Relaxed point defects in Th2YSeCuO5 (P4/nmm)

Each is one defect in a periodic cell, named by the atoms that it adds and removes. Nearby atoms may have rearranged, and its site needn't be the most stable one. Unless it was free, the lattice is the bulk crystal's, which may come from another functional.

Se in place of one Th atom (Cu10O50Se11Th19Y10, charge -6), loosely relaxed in r2SCAN:
100
Lattice="7.8714 -3.9357 0 3.9357 7.8714 0 3.9357 0 19.8541" pbc="T T T"
Th 8.837 0.893 1.404
Th 4.847 1.021 1.405
Th 8.899 4.904 1.425
Th 4.931 5.001 1.415
Se 7.759 -2.96 2.151
O 4.941 -0.921 2.682
O 10.87 1.006 2.734
O 8.875 2.807 2.705
O 6.949 4.847 2.674
O 6.802 1.02 2.788
O 4.955 3.026 2.786
O 3.138 1.003 2.977
O 8.891 -0.555 3.162
O 5.047 6.486 3.155
Th 6.992 2.975 4.117
Th 3.052 -0.996 4.174
Th 6.898 -1.032 4.193
Th 2.98 2.949 4.181
Th 10.873 2.977 4.18
O 9.239 4.899 4.161
O 6.947 0.972 5.623
O 10.897 0.977 5.638
O 4.999 2.954 5.607
O 6.873 4.896 5.607
O 4.97 -0.857 5.711
O 3.036 1.005 5.698
O 8.897 2.791 5.661
O 7.146 -2.965 5.79
O 8.941 -1.012 5.76
O 5.019 6.893 5.763
Y 8.975 4.892 6.358
Y 8.903 0.919 6.693
Y 5.008 1.047 6.69
Y 4.977 4.929 6.659
Y 9.014 -2.972 6.782
Se 6.927 -0.962 8.436
Se 10.841 2.929 8.42
Se 6.933 2.966 8.401
Se 6.956 6.866 8.439
Se 10.91 -0.975 8.451
Cu 8.9 -0.973 9.903
Cu 2.97 0.967 9.927
Cu 6.922 1.007 9.918
Cu 10.849 1.001 9.944
Cu 8.886 2.945 9.93
Cu 12.828 2.948 9.885
Cu 6.904 4.906 9.945
Cu 10.86 4.911 9.89
Cu 4.971 -0.983 9.953
Cu 5.008 2.952 9.955
Se 8.865 -2.949 11.476
Se 4.948 0.988 11.492
Se 8.882 0.98 11.5
Se 4.943 4.936 11.501
Se 8.884 4.906 11.487
Y 6.906 -0.985 13.112
Y 10.827 -0.977 13.107
Y 6.904 2.962 13.112
Y 10.832 2.956 13.128
Y 6.893 6.882 13.107
O 10.824 -2.951 14.126
O 4.933 -0.992 14.156
O 8.867 -0.981 14.197
O 6.913 0.989 14.158
O 10.832 0.988 14.194
O 4.93 2.965 14.156
O 8.868 2.958 14.198
O 12.801 2.953 14.194
O 6.9 4.922 14.194
O 10.836 4.922 14.19
Th 4.927 0.987 15.604
Th 8.859 0.991 15.655
Th 12.798 0.982 15.653
Th 8.869 4.926 15.659
Th 12.806 4.921 15.654
O 10.854 -2.951 16.838
O 6.883 0.992 16.92
O 4.921 2.949 16.909
O 8.864 6.898 16.915
O 8.858 -0.974 16.972
O 10.83 0.999 16.974
O 8.866 2.951 16.979
O 12.791 2.952 16.975
O 6.893 4.918 16.968
O 10.829 4.916 16.973
Th 10.81 -0.992 18.484
Th 6.883 -0.949 18.502
Th 6.856 2.947 18.49
Th 14.772 2.938 18.486
Th 10.832 2.959 18.497
O 10.423 -2.973 19.413
O 12.763 -0.829 19.628
O 8.875 6.722 19.64
O 7.031 1.025 19.657
O 8.822 -0.945 19.832
O 10.737 1 19.802
O 12.75 2.838 19.806
O 8.872 3.038 19.804
O 6.878 4.907 19.821
O 10.904 4.911 19.783

Y in place of one O atom (Cu10O49Se10Th20Y11, charge +1, atomic moments summing to 1.5 μB), loosely relaxed in r2SCAN:
100
Lattice="7.8714 -3.9357 0 3.9357 7.8714 0 3.9357 0 19.8541" pbc="T T T"
O 2.966 0.983 0.011
Th 0.985 0.989 1.342
Th 4.934 0.997 1.345
Th 8.856 0.997 1.324
Th 4.927 4.916 1.326
Th 8.88 4.92 1.334
O 6.9 -2.943 2.746
O 10.824 0.993 2.746
O 4.926 2.971 2.74
O 4.923 -0.977 2.812
O 8.83 -0.966 2.757
O 6.889 1.016 2.76
O 8.878 2.966 2.762
O 6.902 4.929 2.806
O 4.926 6.88 2.81
O 2.947 0.989 2.852
Th 2.952 -1.009 4.124
Th 6.876 -0.955 4.129
Th 2.927 2.996 4.09
Th 6.903 2.968 4.13
Th 10.838 2.966 4.127
O 8.865 -0.973 5.517
O 6.942 0.993 5.494
O 10.8 1.002 5.499
O 4.881 2.938 5.47
O 8.87 2.927 5.506
O 10.783 4.945 5.466
O 6.869 4.975 5.742
O 4.773 -0.916 5.752
O 5.039 6.955 5.772
Y 8.847 0.985 6.658
Y 5.128 1.147 6.722
Y 4.753 4.777 6.673
Y 8.98 4.765 6.677
Y 8.637 -2.77 6.765
Y 6.88 6.901 7.388
Se 10.752 -0.904 8.237
Se 10.779 2.927 8.223
Se 6.932 2.988 8.198
Se 6.766 -0.974 8.337
Cu 4.922 0.12 9.498
Cu 2.513 1.157 9.596
Cu 12.518 3.193 9.738
Cu 8.61 -0.874 9.901
Cu 10.805 0.912 9.9
Cu 4.656 2.734 9.952
Cu 9.151 2.93 9.991
Cu 10.737 5.061 9.98
Se 6.95 6.66 10.012
Cu 6.947 1.533 10.108
Cu 6.894 4.208 10.258
Se 8.768 -2.816 11.514
Se 8.881 0.952 11.48
Se 4.772 4.734 11.482
Se 8.971 4.715 11.597
Se 5.092 1.059 11.682
Y 6.923 -1.008 13.148
Y 10.872 -0.999 13.146
Y 10.829 2.932 13.142
Y 6.923 6.863 13.1
Y 6.929 2.917 13.174
O 10.853 -2.983 14.221
O 4.943 -1.007 14.234
O 12.822 2.934 14.204
O 6.911 4.907 14.22
O 8.889 -1 14.258
O 6.929 0.952 14.286
O 10.845 0.963 14.254
O 4.951 2.933 14.295
O 8.887 2.915 14.296
O 10.852 4.898 14.266
Th 4.944 0.964 15.627
Th 8.885 0.961 15.639
Th 12.818 0.974 15.611
Th 8.879 4.906 15.621
Th 12.821 4.901 15.608
O 10.849 -2.964 17.025
O 10.853 0.976 17.042
O 4.942 2.94 17.048
O 12.813 2.944 17.02
O 6.909 4.911 17.025
O 10.846 4.913 17.043
O 8.878 6.873 17.04
O 8.88 -1.004 17.051
O 6.907 0.968 17.063
O 8.874 2.944 17.051
Th 6.909 -0.993 18.417
Th 10.847 -0.99 18.406
Th 6.904 2.946 18.407
Th 14.777 2.945 18.4
Th 10.839 2.95 18.402
O 10.841 -2.955 19.821
O 8.874 -0.982 19.849
O 12.805 -0.986 19.835
O 10.83 0.985 19.828
O 8.87 2.951 19.827
O 12.808 2.958 19.819
O 6.9 4.92 19.821
O 10.84 4.918 19.847
O 8.87 6.891 19.842

Y in place of one O atom (Cu10O49Se10Th20Y11, charge +3), loosely relaxed in r2SCAN:
100
Lattice="7.8714 -3.9357 0 3.9357 7.8714 0 3.9357 0 19.8541" pbc="T T T"
Th 0.97 1.021 1.305
Th 4.93 1.027 1.302
Th 8.856 1.013 1.309
Th 4.901 4.926 1.294
Th 8.879 4.927 1.296
O 6.899 -2.922 2.766
O 4.919 -0.958 2.816
O 8.837 -0.945 2.775
O 2.944 1.012 2.824
O 6.88 1.033 2.773
O 10.816 1.009 2.78
O 4.918 2.989 2.76
O 8.867 2.987 2.782
O 6.895 4.953 2.776
O 4.919 6.9 2.813
Th 2.949 -0.994 3.955
Th 6.893 -0.929 4.112
Th 2.941 3.011 4.091
Th 6.897 2.979 4.107
Th 10.817 2.993 4.127
O 8.853 -0.944 5.538
O 6.958 1.033 5.522
O 10.831 1.013 5.544
O 4.91 2.948 5.52
O 8.865 2.964 5.543
O 10.728 4.995 5.517
O 6.861 5.058 5.748
O 4.982 7.03 5.817
O 4.795 -0.847 5.851
Y 8.883 1.017 6.69
Y 4.743 4.75 6.744
Y 8.529 -2.656 6.812
Y 5.247 1.212 6.815
Y 8.948 4.74 6.76
Y 6.846 7.069 6.901
Se 10.801 -1.012 8.239
Se 6.851 -0.889 8.347
Se 6.949 2.998 8.282
Se 10.845 2.974 8.274
Se 6.881 6.61 9.431
Cu 2.878 1.11 9.794
Cu 8.721 -0.978 9.926
Cu 10.776 0.779 9.906
Cu 4.796 2.878 9.898
Cu 10.847 4.94 9.941
Cu 9.194 2.885 10.05
Cu 6.925 1.357 10.098
Cu 5.313 -0.95 10.215
Cu 12.347 2.884 10.219
Cu 6.929 4.229 10.358
Se 8.842 -2.882 11.476
Se 8.879 0.94 11.472
Se 4.948 1.047 11.502
Se 4.8 4.774 11.504
Se 8.973 4.812 11.54
Y 6.91 -1.004 13.142
Y 10.834 -0.985 13.144
Y 10.814 2.951 13.149
Y 6.892 6.881 13.097
Y 6.881 2.916 13.168
O 10.831 -2.972 14.206
O 4.918 -0.993 14.198
O 8.866 -0.988 14.238
O 6.897 0.96 14.238
O 10.822 0.979 14.239
O 8.853 2.937 14.244
O 12.805 2.948 14.193
O 6.887 4.919 14.196
O 10.834 4.913 14.247
O 4.923 2.94 14.256
Th 4.919 0.973 15.606
Th 8.862 0.979 15.621
Th 12.796 0.988 15.599
Th 8.855 4.922 15.6
Th 12.802 4.917 15.602
O 10.83 -2.947 17.016
O 8.86 -0.984 17.036
O 6.887 0.986 17.034
O 10.83 0.994 17.027
O 4.922 2.956 17.026
O 8.855 2.96 17.025
O 12.796 2.958 17.011
O 6.889 4.926 17.011
O 10.826 4.929 17.028
O 8.858 6.886 17.021
Th 6.891 -0.974 18.393
Th 10.829 -0.967 18.381
Th 6.883 2.958 18.378
Th 10.826 2.967 18.377
Th 14.763 2.96 18.376
O 10.828 -2.936 19.817
O 8.861 -0.963 19.848
O 12.787 -0.965 19.831
O 6.887 1.003 19.85
O 10.823 1.008 19.829
O 8.854 2.971 19.818
O 12.799 2.974 19.821
O 6.886 4.933 19.819
O 10.825 4.933 19.835
O 8.853 6.906 19.84

Y in place of one O atom (Cu10O49Se10Th20Y11, charge +5), relaxed in r2SCAN:
100
Lattice="7.8714 -3.9357 0 3.9357 7.8714 0 3.9357 0 19.8541" pbc="T T T"
O 4.808 -0.874 0.005
O 7 0.885 0.034
O 1.418 2.607 0.016
O 4.89 2.818 0.032
O 8.839 2.939 0.004
O 6.847 4.822 0.015
O 3.088 5.079 0.013
Th 8.931 0.993 1.538
Th 8.861 4.913 1.507
Th 5.055 0.979 1.601
Th 4.979 4.904 1.556
Th 0.927 0.99 1.742
O 3 0.991 2.761
O 8.895 2.929 2.821
O 6.94 4.928 2.847
O 6.851 -2.964 2.904
O 4.971 -0.982 2.863
O 8.854 -0.952 2.903
O 6.942 0.998 2.862
O 10.861 0.959 2.85
O 4.983 2.973 2.864
O 4.928 6.848 2.892
Th 2.993 -0.996 4.35
Th 6.902 -0.975 4.396
Th 10.835 2.932 4.38
Th 2.989 2.963 4.355
Th 6.929 2.957 4.357
O 2.98 0.984 5.639
O 4.936 -0.981 5.697
O 8.886 -0.986 5.697
O 6.907 0.991 5.69
O 10.845 0.975 5.685
O 8.877 2.946 5.688
O 4.947 2.959 5.678
O 6.921 4.924 5.672
O 10.847 4.915 5.695
O 4.95 6.883 5.682
Y 8.887 -2.959 6.83
Y 4.936 0.997 6.837
Y 4.953 4.923 6.835
Y 8.88 4.918 6.848
Y 8.876 0.974 6.851
Se 6.885 -0.983 8.402
Se 10.84 -0.999 8.405
Se 10.829 2.947 8.391
Se 6.889 2.954 8.398
Se 6.907 6.901 8.408
Cu 8.858 -0.98 9.903
Cu 6.872 0.983 9.913
Cu 10.803 0.983 9.893
Cu 4.928 2.937 9.94
Cu 12.799 2.931 9.896
Cu 8.858 2.958 9.904
Cu 6.88 4.919 9.907
Cu 10.825 4.914 9.903
Cu 4.926 -0.979 9.95
Cu 2.956 0.988 9.956
Se 8.828 -2.959 11.457
Se 4.934 0.984 11.495
Se 8.84 0.985 11.469
Se 4.892 4.922 11.461
Se 8.838 4.9 11.464
Y 10.74 -0.934 12.946
Y 6.804 6.812 12.933
Y 6.907 -1.009 12.966
Y 10.795 2.942 13.001
Y 6.897 2.976 12.981
O 10.757 -2.971 14.084
O 4.878 -1.002 14.105
O 4.861 2.964 14.13
O 8.829 -0.976 14.188
O 6.869 0.989 14.249
O 10.774 0.984 14.213
O 12.759 2.92 14.193
O 8.838 2.952 14.186
O 6.853 4.893 14.181
O 10.812 4.926 14.16
Th 4.809 0.972 15.212
Th 8.85 1.003 15.525
Th 12.758 0.957 15.517
Th 8.854 4.936 15.477
Th 12.765 4.891 15.476
O 10.843 -2.951 17.008
O 8.837 -1.014 16.965
O 10.755 0.978 17.027
O 12.737 2.908 17.025
O 8.873 2.995 16.964
O 10.83 4.821 16.96
O 6.886 5.017 16.969
O 8.908 6.982 17.024
O 4.942 2.925 17.063
O 6.961 1 17.624
Y 4.882 1.036 18.323
Th 6.98 -1.283 18.364
Th 10.595 -0.823 18.409
Th 10.81 2.893 18.447
Th 14.52 2.906 18.39
Th 7.106 3.228 18.389
O 10.844 -2.875 19.798
O 5.276 -0.572 19.839

Y in place of one O atom (Cu10O49Se10Th20Y11, charge -1, atomic moments summing to 1.3 μB), loosely relaxed in r2SCAN:
100
Lattice="7.8714 -3.9357 0 3.9357 7.8714 0 3.9357 0 19.8541" pbc="T T T"
O 2.973 1.023 0.008
Th 1.007 1.068 1.346
Th 4.966 1.066 1.342
Th 4.935 4.972 1.341
Th 8.912 4.974 1.335
Th 8.893 1.056 1.36
O 6.926 1.109 2.744
O 6.95 -2.85 2.753
O 4.981 -0.897 2.777
O 8.893 -0.885 2.782
O 2.992 1.087 2.809
O 10.871 1.072 2.777
O 4.969 3.043 2.759
O 8.935 3.049 2.758
O 6.943 5.013 2.77
O 4.97 6.968 2.781
Th 3.013 -0.915 4.023
Th 6.934 -0.837 4.166
Th 3.014 3.09 4.154
Th 6.977 3.072 4.151
Th 10.918 3.115 4.188
O 7.105 1.105 5.438
O 6.832 -2.753 5.487
O 10.956 1.13 5.509
O 4.991 3.063 5.522
O 8.959 3.109 5.466
O 8.968 -0.862 5.56
O 4.852 -0.686 5.688
O 6.961 5.144 5.657
O 5.149 7.221 5.711
Y 9.053 1.149 6.674
Y 4.911 4.971 6.72
Y 5.431 1.34 6.846
Y 8.948 4.9 6.752
Y 8.487 -2.456 6.992
Y 3.047 -0.532 7.102
Se 7.284 2.848 8.214
Se 10.94 3.237 8.188
Se 6.596 -0.883 8.446
Se 3.037 1.822 8.382
Cu 10.906 0.886 9.191
Cu 4.915 3.303 9.162
Se 6.641 5.875 9.158
Cu 8.704 0.018 9.307
Cu 9.115 2.595 9.981
Cu 10.703 4.886 9.976
Cu 2.749 0.232 10.147
Cu 4.896 -1.189 10.153
Cu 12.3 2.835 10.241
Cu 6.698 1.64 10.319
Cu 6.796 4.047 10.687
Se 8.726 -3.003 11.519
Se 4.801 0.807 11.539
Se 12.408 0.786 11.506
Se 8.732 0.8 11.633
Se 8.933 4.713 11.618
Y 10.755 -1.053 13.091
Y 6.826 -1.05 13.108
Y 10.786 2.862 13.114
Y 6.836 6.814 13.106
Y 6.85 2.822 13.182
O 10.771 -3.037 14.249
O 6.843 4.847 14.241
O 8.808 -1.054 14.276
O 6.831 0.874 14.315
O 10.772 0.9 14.299
O 4.855 2.874 14.268
O 8.823 2.876 14.304
O 12.752 2.878 14.259
O 10.789 4.853 14.29
O 8.792 6.81 14.274
Th 4.873 0.931 15.608
Th 8.829 0.927 15.621
Th 12.759 0.934 15.591
Th 8.83 4.872 15.601
Th 12.757 4.875 15.596
O 10.803 -2.962 17.046
O 12.782 2.927 17.042
O 6.869 4.906 17.04
O 8.845 -1.009 17.062
O 6.864 0.972 17.073
O 10.81 0.974 17.058
O 4.907 2.929 17.051
O 8.845 2.928 17.063
O 10.806 4.913 17.06
O 8.844 6.862 17.056
Th 6.887 -0.973 18.416
Th 10.826 -0.968 18.405
Th 6.885 2.958 18.401
Th 10.829 2.965 18.401
Th 14.761 2.96 18.396
O 10.851 -2.917 19.83
O 8.875 -0.936 19.847
O 12.804 -0.935 19.842
O 10.847 1.025 19.836
O 8.868 3 19.834
O 12.814 3 19.831
O 6.909 4.953 19.835
O 10.846 4.952 19.85
O 8.867 6.934 19.848

Y in place of one O atom (Cu10O49Se10Th20Y11, charge -3, atomic moments summing to 1.6 μB), loosely relaxed in r2SCAN:
100
Lattice="7.8714 -3.9357 0 3.9357 7.8714 0 3.9357 0 19.8541" pbc="T T T"
Th 0.99 1.045 1.361
Th 4.943 1.05 1.359
Th 8.872 1.037 1.379
Th 4.921 4.955 1.368
Th 8.881 4.958 1.356
O 6.918 -2.895 2.731
O 4.96 -0.921 2.741
O 6.904 1.08 2.728
O 8.897 3.017 2.749
O 8.869 -0.92 2.76
O 10.849 1.045 2.776
O 2.977 1.063 2.767
O 4.952 3.018 2.758
O 6.919 4.977 2.768
O 4.951 6.944 2.756
Th 2.992 -0.921 4.082
Th 6.9 -0.886 4.162
Th 2.986 3.018 4.196
Th 10.898 3.032 4.19
Th 6.949 3.054 4.192
O 7.061 1.058 5.398
O 6.862 -2.837 5.45
O 8.927 -0.88 5.524
O 4.949 3.018 5.522
O 8.952 3.052 5.451
O 4.894 -0.806 5.596
O 10.893 1.061 5.557
O 5.043 7.03 5.645
O 6.944 5.095 5.668
Y 8.962 1.098 6.692
Y 8.628 -2.662 6.799
Y 5.347 1.206 6.81
Y 4.879 4.905 6.754
Y 8.97 4.9 6.751
Y 3.03 -0.642 7.104
Se 7.202 2.845 8.077
Se 6.958 -0.823 8.322
Se 10.83 3.253 8.283
Se 3.054 1.859 8.501
Cu 4.996 3.279 9.247
Se 6.525 5.841 9.224
Cu 9.162 -0.404 9.267
Cu 11.092 1.028 9.399
Cu 4.936 -1.099 9.626
Cu 10.853 5.136 9.922
Cu 2.835 0.2 10.181
Cu 9.005 2.761 10.177
Cu 12.375 3.009 10.228
Cu 6.682 1.796 10.533
Cu 6.847 4.106 10.776
Se 8.879 0.725 11.443
Se 4.793 0.697 11.545
Se 8.771 -2.934 11.59
Se 9.048 4.9 11.566
Se 12.42 1.021 11.697
Y 6.813 -1.022 13.08
Y 10.762 -1.002 13.075
Y 10.777 2.927 13.107
Y 6.817 6.839 13.098
Y 6.823 2.889 13.191
O 10.77 -2.997 14.263
O 8.813 -1.011 14.269
O 6.832 0.907 14.278
O 10.75 0.941 14.338
O 4.835 2.912 14.28
O 8.816 2.914 14.275
O 12.737 2.937 14.317
O 6.836 4.896 14.271
O 10.781 4.91 14.32
O 8.786 6.839 14.308
Th 4.864 0.953 15.596
Th 8.815 0.956 15.607
Th 12.74 0.97 15.6
Th 8.819 4.901 15.606
Th 12.754 4.912 15.596
O 10.797 -2.949 17.05
O 8.831 -0.985 17.058
O 6.847 0.985 17.058
O 10.795 0.99 17.071
O 4.893 2.948 17.051
O 8.83 2.944 17.055
O 12.768 2.948 17.063
O 6.855 4.921 17.054
O 10.794 4.925 17.072
O 8.829 6.879 17.064
Th 6.872 -0.968 18.421
Th 10.81 -0.963 18.411
Th 6.869 2.965 18.406
Th 10.814 2.97 18.412
Th 14.745 2.964 18.411
O 10.828 -2.922 19.823
O 8.856 -0.945 19.831
O 12.787 -0.946 19.832
O 6.889 1.018 19.838
O 10.83 1.017 19.832
O 8.85 2.991 19.83
O 12.793 2.989 19.834
O 6.892 4.946 19.838
O 10.824 4.948 19.848
O 8.85 6.922 19.841

Y in place of one O atom (Cu10O49Se10Th20Y11, charge +2, atomic moments summing to 1 μB), loosely relaxed in r2SCAN:
100
Lattice="7.8714 -3.9357 0 3.9357 7.8714 0 3.9357 0 19.8541" pbc="T T T"
O 4.941 -0.979 0.002
O 2.968 0.987 0.024
Th 0.988 0.993 1.331
Th 4.937 0.999 1.333
Th 8.862 0.997 1.31
Th 4.927 4.917 1.314
Th 8.883 4.923 1.321
O 4.923 2.971 2.746
O 6.91 -2.94 2.757
O 4.93 -0.981 2.831
O 8.835 -0.958 2.769
O 6.89 1.015 2.771
O 10.824 0.994 2.755
O 8.882 2.969 2.769
O 6.905 4.926 2.809
O 4.926 6.878 2.822
O 2.949 0.989 2.889
Th 2.953 -1.035 4.09
Th 6.897 -0.956 4.119
Th 2.939 3.02 4.069
Th 6.901 2.958 4.12
Th 10.828 2.976 4.116
O 8.883 -1.003 5.535
O 6.96 0.977 5.513
O 10.827 1.009 5.497
O 4.88 2.907 5.48
O 8.869 2.915 5.505
O 10.744 4.959 5.489
O 6.862 4.972 5.725
O 4.687 -0.844 5.799
O 5.103 7.028 5.805
Y 8.88 0.982 6.665
Y 8.938 4.735 6.695
Y 4.773 4.769 6.676
Y 8.574 -2.756 6.814
Y 5.182 1.159 6.767
Y 6.884 6.898 7.393
Se 10.767 -0.962 8.201
Se 10.814 2.909 8.215
Se 6.949 2.992 8.207
Se 6.738 -0.988 8.343
Cu 4.928 0.115 9.527
Cu 2.496 1.136 9.619
Cu 8.593 -0.896 9.888
Cu 10.763 0.847 9.854
Cu 4.643 2.735 9.949
Cu 12.472 3.091 9.866
Cu 9.169 2.917 9.981
Cu 10.756 5.024 9.973
Se 6.95 6.668 10.011
Cu 6.941 1.544 10.124
Cu 6.894 4.197 10.293
Se 8.88 0.935 11.446
Se 4.741 4.746 11.434
Se 8.757 -2.818 11.509
Se 8.972 4.706 11.575
Se 5.086 1.079 11.682
Y 6.922 -1.002 13.14
Y 10.868 -0.989 13.14
Y 10.828 2.941 13.137
Y 6.927 6.873 13.093
Y 6.932 2.926 13.177
O 10.854 -2.975 14.21
O 4.943 -0.999 14.222
O 8.887 -0.993 14.247
O 10.844 0.97 14.241
O 12.825 2.94 14.188
O 6.911 4.918 14.208
O 6.93 0.958 14.275
O 4.949 2.945 14.28
O 8.888 2.92 14.285
O 10.851 4.905 14.254
Th 4.944 0.971 15.617
Th 8.886 0.966 15.631
Th 12.817 0.984 15.6
Th 8.88 4.914 15.612
Th 12.822 4.906 15.597
O 10.85 -2.957 17.021
O 8.88 -1 17.046
O 10.854 0.981 17.037
O 4.943 2.946 17.041
O 8.875 2.95 17.045
O 12.815 2.951 17.014
O 6.91 4.916 17.02
O 10.847 4.919 17.038
O 8.88 6.879 17.035
O 6.908 0.974 17.06
Th 6.911 -0.988 18.408
Th 10.848 -0.985 18.396
Th 6.904 2.949 18.397
Th 10.841 2.954 18.39
Th 14.78 2.951 18.386
O 10.844 -2.952 19.827
O 12.806 -0.984 19.838
O 10.833 0.99 19.834
O 8.872 2.954 19.83
O 12.811 2.961 19.822
O 6.904 4.924 19.821
O 10.84 4.921 19.848
O 8.871 6.894 19.848

Y in place of one O atom (Cu10O49Se10Th20Y11, charge +4, atomic moments summing to 0.9 μB), loosely relaxed in r2SCAN:
100
Lattice="7.8714 -3.9357 0 3.9357 7.8714 0 3.9357 0 19.8541" pbc="T T T"
O 4.8 -0.869 0.01
O 4.877 2.816 0.024
O 8.844 2.94 0.015
O 6.854 4.826 0.005
O 3.074 5.041 0.014
O 5.22 7.215 0.03
O 6.994 0.904 0.051
O 1.359 2.663 0.058
Th 8.939 0.977 1.51
Th 4.972 4.919 1.522
Th 8.86 4.91 1.487
Th 5.06 0.982 1.582
Th 0.909 0.99 1.735
O 2.997 0.99 2.742
O 10.865 0.958 2.843
O 8.892 2.929 2.823
O 6.936 4.933 2.833
O 6.851 -2.964 2.909
O 4.975 -0.977 2.864
O 8.854 -0.961 2.916
O 6.942 0.992 2.862
O 4.988 2.971 2.855
O 4.924 6.854 2.9
Th 2.995 -0.998 4.325
Th 2.991 2.964 4.329
Th 6.933 2.961 4.333
Th 6.902 -0.977 4.386
Th 10.831 2.926 4.364
O 2.982 0.984 5.626
O 4.936 -0.982 5.694
O 8.889 -0.988 5.695
O 6.907 0.991 5.683
O 10.847 0.971 5.678
O 8.877 2.944 5.684
O 4.949 2.958 5.668
O 6.924 4.924 5.662
O 10.849 4.911 5.694
O 4.953 6.882 5.679
Y 8.891 -2.96 6.819
Y 4.938 0.997 6.823
Y 8.878 0.972 6.837
Y 4.956 4.921 6.82
Y 8.881 4.916 6.837
Se 6.886 -0.984 8.399
Se 10.842 -1.001 8.403
Se 10.827 2.945 8.389
Se 6.888 2.954 8.397
Se 6.904 6.9 8.403
Cu 8.859 -0.979 9.909
Cu 6.866 0.981 9.917
Cu 10.796 0.983 9.9
Cu 4.928 2.939 9.946
Cu 12.798 2.937 9.903
Cu 8.859 2.957 9.91
Cu 6.877 4.918 9.916
Cu 10.82 4.915 9.909
Cu 4.926 -0.98 9.951
Cu 2.944 0.985 9.959
Se 8.825 -2.956 11.462
Se 4.927 0.984 11.491
Se 8.835 0.986 11.474
Se 4.887 4.927 11.463
Se 8.836 4.899 11.466
Y 6.802 6.816 12.949
Y 6.908 -1.005 12.989
Y 10.734 -0.925 12.968
Y 10.789 2.943 13.029
Y 6.895 2.976 13.001
O 10.762 -2.966 14.091
O 4.877 -0.994 14.103
O 4.859 2.965 14.128
O 8.827 -0.973 14.201
O 6.869 0.991 14.247
O 10.77 0.987 14.223
O 12.759 2.923 14.196
O 8.831 2.953 14.198
O 6.853 4.899 14.184
O 10.813 4.927 14.173
Th 4.814 0.976 15.243
Th 12.755 0.961 15.541
Th 8.855 4.946 15.499
Th 12.774 4.889 15.506
Th 8.837 1.003 15.571
O 10.856 -2.945 16.999
O 8.854 -1.033 16.973
O 10.763 0.989 17.028
O 4.945 2.94 17.032
O 12.749 2.921 17.031
O 8.886 3.013 16.973
O 10.837 4.835 16.974
O 6.892 5.001 16.969
O 8.907 6.96 16.998
O 7.017 0.996 17.505
Y 4.905 1.03 18.337
Th 6.969 -1.243 18.351
Th 10.644 -0.846 18.415
Th 10.817 2.889 18.448
Th 14.577 2.92 18.407
Th 7.068 3.195 18.368
O 10.834 -2.879 19.826

Y in place of one O atom (Cu10O49Se10Th20Y11, charge -2, atomic moments summing to 0.8 μB), loosely relaxed in r2SCAN:
100
Lattice="7.8714 -3.9357 0 3.9357 7.8714 0 3.9357 0 19.8541" pbc="T T T"
Th 4.934 4.984 1.343
Th 8.906 4.983 1.342
Th 1.001 1.077 1.354
Th 4.954 1.079 1.352
Th 8.878 1.067 1.362
O 6.934 -2.838 2.725
O 6.92 1.125 2.728
O 4.966 3.062 2.747
O 4.967 -0.877 2.768
O 8.88 -0.872 2.766
O 2.982 1.106 2.763
O 10.863 1.094 2.753
O 8.92 3.06 2.753
O 6.936 5.036 2.763
O 4.965 6.981 2.77
Th 3.002 -0.86 4.059
Th 6.91 -0.815 4.166
Th 3.005 3.078 4.166
Th 6.967 3.1 4.161
Th 10.908 3.108 4.174
O 6.872 -2.766 5.447
O 7.053 1.138 5.427
O 8.945 -0.805 5.533
O 10.922 1.138 5.512
O 4.978 3.122 5.501
O 8.956 3.113 5.473
O 4.893 -0.739 5.688
O 6.983 5.162 5.682
O 5.112 7.156 5.699
Y 9.009 1.156 6.679
Y 9.005 4.916 6.734
Y 4.901 4.997 6.713
Y 8.617 -2.546 6.831
Y 5.338 1.358 6.799
Y 3.083 -0.564 7.096
Se 7.234 2.891 8.177
Se 10.978 3.292 8.219
Se 6.705 -0.844 8.383
Se 2.991 1.805 8.5
Cu 10.919 0.951 9.126
Cu 4.856 3.307 9.151
Se 6.658 5.891 9.226
Cu 8.774 -0.009 9.334
Cu 9.04 2.49 9.908
Cu 4.973 -1.179 10.041
Cu 10.747 4.904 10.014
Cu 2.796 0.213 10.249
Cu 6.678 1.543 10.22
Cu 12.343 2.819 10.283
Cu 6.84 3.949 10.606
Se 12.45 0.754 11.538
Se 8.722 -3.013 11.591
Se 4.85 0.781 11.576
Se 8.944 4.718 11.617
Se 8.733 0.799 11.686
Y 6.82 -1.061 13.124
Y 10.755 -1.058 13.112
Y 10.785 2.858 13.124
Y 6.831 6.795 13.114
Y 6.848 2.812 13.17
O 10.773 -3.048 14.264
O 8.806 -1.059 14.303
O 6.827 0.872 14.334
O 10.772 0.896 14.32
O 4.86 2.866 14.284
O 8.819 2.872 14.312
O 12.753 2.868 14.284
O 6.845 4.832 14.251
O 10.783 4.842 14.314
O 8.785 6.8 14.298
Th 4.87 0.925 15.618
Th 8.825 0.926 15.63
Th 12.76 0.927 15.601
Th 8.825 4.864 15.615
Th 12.756 4.868 15.606
O 6.865 4.905 17.045
O 10.799 -2.965 17.051
O 8.842 -1.009 17.071
O 6.861 0.971 17.077
O 10.807 0.973 17.064
O 4.902 2.926 17.057
O 8.841 2.925 17.07
O 12.779 2.925 17.054
O 10.804 4.911 17.069
O 8.84 6.86 17.068
Th 6.884 -0.973 18.424
Th 10.82 -0.966 18.413
Th 6.88 2.963 18.409
Th 10.824 2.968 18.41
Th 14.757 2.959 18.408
O 10.844 -2.912 19.817
O 8.869 -0.929 19.845
O 12.798 -0.927 19.836
O 6.902 1.029 19.843
O 10.836 1.029 19.826
O 8.862 3.007 19.83
O 12.807 3.007 19.827
O 6.901 4.957 19.83
O 10.842 4.957 19.846
O 8.862 6.942 19.843
